Relaxed structures: In0.3125Al0.6875P/AlAs0.1875P0.8125 on AlAs0.1875P0.8125(001)

Each layer is strained to the substrate's lattice, and an alloy is one quasirandom cell.

Bulk In0.3125Al0.6875P, strained in its (001) plane (11 Al, 5 In and 16 P atoms), relaxed in r2SCAN+rVV10:
32
Lattice="7.7796 0 0 0 7.7796 0 0 0 11.3614" pbc="T T T"
In 0.009 3.924 0.712
Al 3.883 3.923 0.709
In 0.013 7.743 0.709
In 3.881 7.747 0.707
P 5.736 4.002 2.148
P 2.043 3.89 2.222
P 5.838 7.675 2.243
P 1.946 0.004 2.317
Al 1.959 1.965 3.633
In 5.822 1.97 3.629
Al 1.96 5.818 3.624
Al 5.822 5.815 3.624
P 3.903 5.832 4.995
P 7.768 5.819 4.976
P 3.793 1.947 5.107
P 0.095 1.954 5.087
Al 3.894 3.921 6.39
Al 7.775 3.918 6.39
Al 3.893 7.748 6.39
Al 7.775 7.746 6.39
P 1.947 4 7.697
P 1.955 7.671 7.717
P 5.82 0 7.784
P 5.831 3.888 7.765
In 1.967 1.958 9.152
Al 5.812 1.958 9.16
Al 1.963 5.821 9.154
Al 5.815 5.82 9.152
P 0.01 5.834 10.446
P 3.877 5.736 10.541
P 7.683 1.942 10.558
P 3.986 2.043 10.653

A superlattice of the two layers (39 Al, 5 As, 9 In and 43 P atoms), relaxed in r2SCAN:
96
Lattice="7.7796 0 0 0 7.7796 0 0 0 33.5403" pbc="T T T"
Al 3.871 3.91 0.745
In 3.859 7.765 0.724
In 0.018 3.939 0.782
In 0.035 7.727 0.759
P 5.725 3.991 2.177
P 2.052 3.893 2.276
P 5.827 7.683 2.251
P 1.957 0 2.369
Al 5.812 5.82 3.634
Al 1.961 1.964 3.671
In 5.821 1.964 3.656
Al 1.969 5.818 3.667
P 3.911 5.833 5.025
P 7.76 5.821 4.988
P 3.796 1.946 5.135
P 0.093 1.953 5.11
Al 3.897 3.92 6.409
Al 7.772 3.92 6.401
Al 3.895 7.749 6.409
Al 7.772 7.745 6.402
P 1.945 4.002 7.703
P 1.953 7.671 7.722
P 5.822 0 7.795
P 5.833 3.889 7.776
In 1.965 1.958 9.151
Al 5.814 1.958 9.161
Al 1.961 5.823 9.153
Al 5.817 5.821 9.152
P 0.01 5.836 10.44
P 3.877 5.739 10.531
P 7.682 1.94 10.556
P 3.987 2.041 10.648
In 0.011 3.926 12.059
Al 3.884 3.926 12.051
In 0.009 7.741 12.065
In 3.886 7.745 12.059
P 5.735 4.015 13.483
P 2.047 3.893 13.557
P 5.837 7.667 13.605
P 1.948 0.004 13.66
Al 1.964 1.969 14.96
In 5.819 1.986 14.951
Al 1.96 5.816 14.955
Al 5.822 5.803 14.981
P 0.005 5.803 16.316
P 3.887 5.821 16.335
P 0.096 1.972 16.396
P 3.795 1.959 16.431
Al 0.023 3.906 17.74
Al 3.87 3.917 17.738
Al 3.911 7.754 17.693
Al 7.76 7.762 17.672
P 1.951 3.918 19.118
P 5.831 3.902 19.058
As 1.944 7.752 19.104
P 5.837 7.767 19.059
Al 5.798 1.953 20.396
Al 5.835 5.826 20.44
Al 1.986 1.983 20.461
Al 1.945 5.797 20.53
P 3.912 1.958 21.823
As 7.761 1.958 21.823
P 3.917 5.821 21.836
P 7.754 5.819 21.837
Al 3.935 0 23.162
Al 3.903 3.889 23.207
Al 7.769 3.926 23.242
Al 7.734 7.74 23.197
P 1.952 3.895 24.573
P 5.829 3.894 24.579
As 1.952 7.774 24.57
P 5.827 7.774 24.577
Al 5.838 1.95 25.92
Al 5.832 5.828 25.929
Al 1.941 1.983 25.964
Al 1.947 5.796 25.973
P 3.906 1.957 27.285
P 7.762 1.95 27.302
P 3.906 5.822 27.289
P 7.763 5.828 27.307
Al 3.905 3.893 28.646
Al 3.932 7.776 28.61
Al 7.735 0.002 28.655
Al 7.763 3.886 28.667
As 1.97 0 30.026
P 1.956 3.89 29.984
P 5.822 3.894 30.022
P 5.805 7.774 30.042
Al 2.012 2.006 31.394
Al 5.765 1.96 31.376
Al 1.965 5.774 31.397
Al 5.809 5.817 31.401
As 7.777 1.951 32.709
P 0.01 5.824 32.678
P 3.89 2.054 32.815
P 3.875 5.725 32.778
